Relaxed crystal structures

La2CuInSe5 (Pnma), relaxed in r2SCAN:
{"group": "Pnma", "cell": {"a": 12.188, "b": 4.121, "c": 17.594}, "sites": [["La", "4c", 0.0204, 0.25, 0.178], ["La", "4c", 0.3629, 0.25, 0.0933], ["Cu", "4c", 0.4244, 0.25, 0.498], ["In", "4c", 0.3083, 0.25, 0.8616], ["Se", "4c", 0.0148, 0.25, 0.6944], ["Se", "4c", 0.1022, 0.25, 0.9249], ["Se", "4c", 0.1098, 0.25, 0.4625], ["Se", "4c", 0.2585, 0.25, 0.2723], ["Se", "4c", 0.319, 0.25, 0.6133]]}

LaBiSe (P4/nmm), relaxed in r2SCAN:
{"group": "P4/nmm", "origin": 2, "cell": {"a": 4.37, "c": 9.357}, "sites": [["La", "2c", 0.25, 0.25, 0.3043], ["Bi", "2a", 0.75, 0.25, 0], ["Se", "2c", 0.25, 0.25, 0.6295]]}
